Relaxed structures from a DFT study of C2H2 adsorbed on Ir(111) precovered with 3.9 C per nm²

They can include metastable forms and reference structures, such as a clean host or a free molecule. Learned potentials proposed many of the starting structures, and made any amorphous part.

A slab (C6H2Ir96), relaxed in rev-vdW-DF2 with the first 64 atoms held:
104
Lattice="10.9144 0 0 -5.4572 9.4522 0 0 0 27.5" pbc="T T F"
Ir 1.364 0.788 6
Ir 4.093 0.788 6
Ir 6.822 0.788 6
Ir 9.55 0.788 6
Ir 0 3.151 6
Ir 2.729 3.151 6
Ir 5.457 3.151 6
Ir 8.186 3.151 6
Ir -1.364 5.514 6
Ir 1.364 5.514 6
Ir 4.093 5.514 6
Ir 6.822 5.514 6
Ir -2.729 7.877 6
Ir 0 7.877 6
Ir 2.729 7.877 6
Ir 5.457 7.877 6
Ir 0 0 8.228
Ir 2.729 0 8.228
Ir 5.457 0 8.228
Ir 8.186 0 8.228
Ir -1.364 2.363 8.228
Ir 1.364 2.363 8.228
Ir 4.093 2.363 8.228
Ir 6.822 2.363 8.228
Ir -2.729 4.726 8.228
Ir 0 4.726 8.228
Ir 2.729 4.726 8.228
Ir 5.457 4.726 8.228
Ir -4.093 7.089 8.228
Ir -1.364 7.089 8.228
Ir 1.364 7.089 8.228
Ir 4.093 7.089 8.228
Ir 0 1.575 10.456
Ir 2.729 1.575 10.456
Ir 5.457 1.575 10.456
Ir 8.186 1.575 10.456
Ir -1.364 3.938 10.456
Ir 1.364 3.938 10.456
Ir 4.093 3.938 10.456
Ir 6.822 3.938 10.456
Ir -2.729 6.301 10.456
Ir 0 6.301 10.456
Ir 2.729 6.301 10.456
Ir 5.457 6.301 10.456
Ir -4.093 8.665 10.456
Ir -1.364 8.665 10.456
Ir 1.364 8.665 10.456
Ir 4.093 8.665 10.456
Ir 1.364 0.788 12.684
Ir 4.093 0.788 12.684
Ir 6.822 0.788 12.684
Ir 9.55 0.788 12.684
Ir 0 3.151 12.684
Ir 2.729 3.151 12.684
Ir 5.457 3.151 12.684
Ir 8.186 3.151 12.684
Ir -1.364 5.514 12.684
Ir 1.364 5.514 12.684
Ir 4.093 5.514 12.684
Ir 6.822 5.514 12.684
Ir -2.729 7.877 12.684
Ir 0 7.877 12.684
Ir 2.729 7.877 12.684
Ir 5.457 7.877 12.684
Ir 8.185 0.008 14.896
Ir 1.361 2.349 14.911
Ir 4.109 2.367 14.885
Ir 6.821 2.369 14.863
Ir 9.547 2.361 14.908
Ir -2.712 4.732 14.927
Ir 0.002 4.734 14.865
Ir 2.73 4.727 14.899
Ir 5.461 4.712 14.903
Ir -4.094 7.093 14.904
Ir -1.359 7.078 14.881
Ir 1.37 7.064 14.943
Ir 4.115 7.082 14.912
Ir -2.727 9.444 14.905
Ir 0.015 9.44 14.926
Ir 5.456 9.45 14.859
Ir 0.007 1.603 17.136
Ir 2.784 1.597 17.08
Ir 8.193 1.559 17.134
Ir -1.388 3.901 17.14
Ir 1.406 3.867 17.128
Ir 1.398 8.636 17.075
Ir -4.063 8.656 17.128
Ir 4.03 8.671 17.144
Ir 5.398 1.558 17.156
Ir 4.044 3.936 17.167
Ir 6.819 3.999 17.168
Ir -2.812 6.299 17.167
Ir 2.757 6.335 17.243
Ir 5.466 6.269 17.152
Ir -1.375 8.741 17.158
Ir 0.041 6.326 17.257
C 6.815 2.372 18.223
C 0.015 4.588 18.246
C 5.456 9.447 18.214
C -1.466 7.165 18.251
C 3.569 5.024 18.823
C 4.317 6.203 18.823
H 2.946 4.662 19.647
H 4.384 6.92 19.648

A slab (C6H2Ir96), relaxed in rev-vdW-DF2 with the first 64 atoms held:
104
Lattice="10.9144 0 0 -5.4572 9.4522 0 0 0 27.5" pbc="T T F"
Ir 1.364 0.788 6
Ir 4.093 0.788 6
Ir 6.822 0.788 6
Ir 9.55 0.788 6
Ir 0 3.151 6
Ir 2.729 3.151 6
Ir 5.457 3.151 6
Ir 8.186 3.151 6
Ir -1.364 5.514 6
Ir 1.364 5.514 6
Ir 4.093 5.514 6
Ir 6.822 5.514 6
Ir -2.729 7.877 6
Ir 0 7.877 6
Ir 2.729 7.877 6
Ir 5.457 7.877 6
Ir 0 0 8.228
Ir 2.729 0 8.228
Ir 5.457 0 8.228
Ir 8.186 0 8.228
Ir -1.364 2.363 8.228
Ir 1.364 2.363 8.228
Ir 4.093 2.363 8.228
Ir 6.822 2.363 8.228
Ir -2.729 4.726 8.228
Ir 0 4.726 8.228
Ir 2.729 4.726 8.228
Ir 5.457 4.726 8.228
Ir -4.093 7.089 8.228
Ir -1.364 7.089 8.228
Ir 1.364 7.089 8.228
Ir 4.093 7.089 8.228
Ir 0 1.575 10.456
Ir 2.729 1.575 10.456
Ir 5.457 1.575 10.456
Ir 8.186 1.575 10.456
Ir -1.364 3.938 10.456
Ir 1.364 3.938 10.456
Ir 4.093 3.938 10.456
Ir 6.822 3.938 10.456
Ir -2.729 6.301 10.456
Ir 0 6.301 10.456
Ir 2.729 6.301 10.456
Ir 5.457 6.301 10.456
Ir -4.093 8.665 10.456
Ir -1.364 8.665 10.456
Ir 1.364 8.665 10.456
Ir 4.093 8.665 10.456
Ir 1.364 0.788 12.684
Ir 4.093 0.788 12.684
Ir 6.822 0.788 12.684
Ir 9.55 0.788 12.684
Ir 0 3.151 12.684
Ir 2.729 3.151 12.684
Ir 5.457 3.151 12.684
Ir 8.186 3.151 12.684
Ir -1.364 5.514 12.684
Ir 1.364 5.514 12.684
Ir 4.093 5.514 12.684
Ir 6.822 5.514 12.684
Ir -2.729 7.877 12.684
Ir 0 7.877 12.684
Ir 2.729 7.877 12.684
Ir 5.457 7.877 12.684
Ir 2.736 0.001 14.925
Ir 8.184 0.003 14.901
Ir -1.349 2.377 14.916
Ir 1.364 2.356 14.9
Ir 4.101 2.356 14.882
Ir 6.834 2.355 14.9
Ir -2.717 4.732 14.874
Ir -0.001 4.724 14.87
Ir 2.732 4.735 14.913
Ir 5.462 4.719 14.901
Ir -1.351 7.072 14.93
Ir 1.363 7.086 14.897
Ir 4.094 7.091 14.899
Ir 6.805 7.077 14.943
Ir -5.449 9.447 14.865
Ir 0.001 9.445 14.869
Ir 8.204 1.581 17.048
Ir 0.034 1.613 17.136
Ir 2.77 1.622 17.066
Ir 1.471 3.896 17.15
Ir 6.815 3.886 17.135
Ir 0.066 6.335 17.141
Ir 4.064 8.684 17.141
Ir 5.466 1.635 17.153
Ir -1.337 3.906 17.247
Ir 4.127 3.906 17.192
Ir 5.453 6.285 17.206
Ir -2.736 6.363 17.163
Ir 2.776 6.353 17.156
Ir -4.025 8.643 17.163
Ir -1.388 8.637 17.173
Ir 1.435 8.633 17.154
C 0.03 0.014 18.224
C 5.496 0.014 18.212
C 0.168 4.769 18.248
C 8.097 4.773 18.258
C 4.626 5.009 18.826
C 3.943 6.225 18.817
H 5.245 4.635 19.647
H 3.931 6.95 19.637

A slab (C6H2Ir96), relaxed in rev-vdW-DF2 with the first 64 atoms held:
104
Lattice="10.9144 0 0 -5.4572 9.4522 0 0 0 27.5" pbc="T T F"
Ir 1.364 0.788 6
Ir 4.093 0.788 6
Ir 6.822 0.788 6
Ir 9.55 0.788 6
Ir 0 3.151 6
Ir 2.729 3.151 6
Ir 5.457 3.151 6
Ir 8.186 3.151 6
Ir -1.364 5.514 6
Ir 1.364 5.514 6
Ir 4.093 5.514 6
Ir 6.822 5.514 6
Ir -2.729 7.877 6
Ir 0 7.877 6
Ir 2.729 7.877 6
Ir 5.457 7.877 6
Ir 0 0 8.228
Ir 2.729 0 8.228
Ir 5.457 0 8.228
Ir 8.186 0 8.228
Ir -1.364 2.363 8.228
Ir 1.364 2.363 8.228
Ir 4.093 2.363 8.228
Ir 6.822 2.363 8.228
Ir -2.729 4.726 8.228
Ir 0 4.726 8.228
Ir 2.729 4.726 8.228
Ir 5.457 4.726 8.228
Ir -4.093 7.089 8.228
Ir -1.364 7.089 8.228
Ir 1.364 7.089 8.228
Ir 4.093 7.089 8.228
Ir 0 1.575 10.456
Ir 2.729 1.575 10.456
Ir 5.457 1.575 10.456
Ir 8.186 1.575 10.456
Ir -1.364 3.938 10.456
Ir 1.364 3.938 10.456
Ir 4.093 3.938 10.456
Ir 6.822 3.938 10.456
Ir -2.729 6.301 10.456
Ir 0 6.301 10.456
Ir 2.729 6.301 10.456
Ir 5.457 6.301 10.456
Ir -4.093 8.665 10.456
Ir -1.364 8.665 10.456
Ir 1.364 8.665 10.456
Ir 4.093 8.665 10.456
Ir 1.364 0.788 12.684
Ir 4.093 0.788 12.684
Ir 6.822 0.788 12.684
Ir 9.55 0.788 12.684
Ir 0 3.151 12.684
Ir 2.729 3.151 12.684
Ir 5.457 3.151 12.684
Ir 8.186 3.151 12.684
Ir -1.364 5.514 12.684
Ir 1.364 5.514 12.684
Ir 4.093 5.514 12.684
Ir 6.822 5.514 12.684
Ir -2.729 7.877 12.684
Ir 0 7.877 12.684
Ir 2.729 7.877 12.684
Ir 5.457 7.877 12.684
Ir 9.541 2.349 14.914
Ir 1.376 2.367 14.88
Ir 4.099 2.365 14.866
Ir 6.817 2.355 14.91
Ir -2.731 4.73 14.868
Ir -0.014 4.734 14.894
Ir 2.741 4.723 14.902
Ir 5.476 4.726 14.929
Ir -1.37 7.062 14.926
Ir 1.375 7.089 14.905
Ir 4.083 7.089 14.908
Ir 6.819 7.077 14.878
Ir -2.712 9.436 14.908
Ir 0.01 9.448 14.916
Ir 2.717 9.443 14.87
Ir 5.45 9.437 14.901
Ir 1.349 3.907 17.047
Ir -1.365 8.652 17.05
Ir 0.064 1.589 17.081
Ir 5.478 1.554 17.143
Ir 8.2 1.595 17.139
Ir -1.27 3.876 17.136
Ir 6.821 3.894 17.145
Ir 4.129 8.649 17.129
Ir 2.681 1.542 17.157
Ir 4.1 3.986 17.174
Ir 2.742 6.235 17.168
Ir -2.69 6.318 17.25
Ir 0.037 6.302 17.191
Ir 5.381 6.29 17.169
Ir -4.101 8.736 17.156
Ir 1.309 8.65 17.273
C 4.096 2.357 18.227
C 8.238 4.588 18.239
C 8.291 0.042 18.255
C 6.726 7.159 18.251
C 1.568 6.267 18.82
C 0.785 7.431 18.848
H 1.593 5.522 19.624
H 0.177 7.773 19.691

A slab (C4Ir96), relaxed in rev-vdW-DF2 with the first 64 atoms held:
100
Lattice="10.9144 0 0 -5.4572 9.4522 0 0 0 27.5" pbc="T T F"
Ir 1.364 0.788 6
Ir 4.093 0.788 6
Ir 6.822 0.788 6
Ir 9.55 0.788 6
Ir 0 3.151 6
Ir 2.729 3.151 6
Ir 5.457 3.151 6
Ir 8.186 3.151 6
Ir -1.364 5.514 6
Ir 1.364 5.514 6
Ir 4.093 5.514 6
Ir 6.822 5.514 6
Ir -2.729 7.877 6
Ir 0 7.877 6
Ir 2.729 7.877 6
Ir 5.457 7.877 6
Ir 0 0 8.228
Ir 2.729 0 8.228
Ir 5.457 0 8.228
Ir 8.186 0 8.228
Ir -1.364 2.363 8.228
Ir 1.364 2.363 8.228
Ir 4.093 2.363 8.228
Ir 6.822 2.363 8.228
Ir -2.729 4.726 8.228
Ir 0 4.726 8.228
Ir 2.729 4.726 8.228
Ir 5.457 4.726 8.228
Ir -4.093 7.089 8.228
Ir -1.364 7.089 8.228
Ir 1.364 7.089 8.228
Ir 4.093 7.089 8.228
Ir 0 1.575 10.456
Ir 2.729 1.575 10.456
Ir 5.457 1.575 10.456
Ir 8.186 1.575 10.456
Ir -1.364 3.938 10.456
Ir 1.364 3.938 10.456
Ir 4.093 3.938 10.456
Ir 6.822 3.938 10.456
Ir -2.729 6.301 10.456
Ir 0 6.301 10.456
Ir 2.729 6.301 10.456
Ir 5.457 6.301 10.456
Ir -4.093 8.665 10.456
Ir -1.364 8.665 10.456
Ir 1.364 8.665 10.456
Ir 4.093 8.665 10.456
Ir 1.364 0.788 12.684
Ir 4.093 0.788 12.684
Ir 6.822 0.788 12.684
Ir 9.55 0.788 12.684
Ir 0 3.151 12.684
Ir 2.729 3.151 12.684
Ir 5.457 3.151 12.684
Ir 8.186 3.151 12.684
Ir -1.364 5.514 12.684
Ir 1.364 5.514 12.684
Ir 4.093 5.514 12.684
Ir 6.822 5.514 12.684
Ir -2.729 7.877 12.684
Ir 0 7.877 12.684
Ir 2.729 7.877 12.684
Ir 5.457 7.877 12.684
Ir 0.003 0.001 14.862
Ir 8.192 0.011 14.904
Ir -1.361 2.358 14.915
Ir 1.361 2.352 14.917
Ir 4.109 2.36 14.889
Ir 6.828 2.365 14.867
Ir -2.704 4.723 14.931
Ir -0.001 4.729 14.87
Ir 2.721 4.726 14.892
Ir 5.473 4.716 14.896
Ir -4.087 7.095 14.904
Ir -1.361 7.079 14.878
Ir 1.35 7.073 14.909
Ir 4.108 7.095 14.902
Ir -2.729 9.446 14.908
Ir 0.018 9.44 14.922
Ir 8.207 1.547 17.141
Ir 0.015 1.589 17.145
Ir 2.793 1.599 17.09
Ir -1.368 3.893 17.147
Ir 4.072 3.958 17.074
Ir 5.448 6.241 17.085
Ir 2.772 6.306 17.077
Ir -4.062 8.64 17.132
Ir 1.402 8.62 17.071
Ir 5.408 1.546 17.157
Ir 1.461 3.88 17.151
Ir 6.82 3.998 17.169
Ir -2.804 6.294 17.169
Ir 4.031 8.613 17.166
Ir -1.369 8.736 17.162
Ir 0.05 6.316 17.254
C 6.821 2.358 18.217
C 0.044 4.583 18.244
C -1.457 7.158 18.249
C 5.457 9.421 18.21
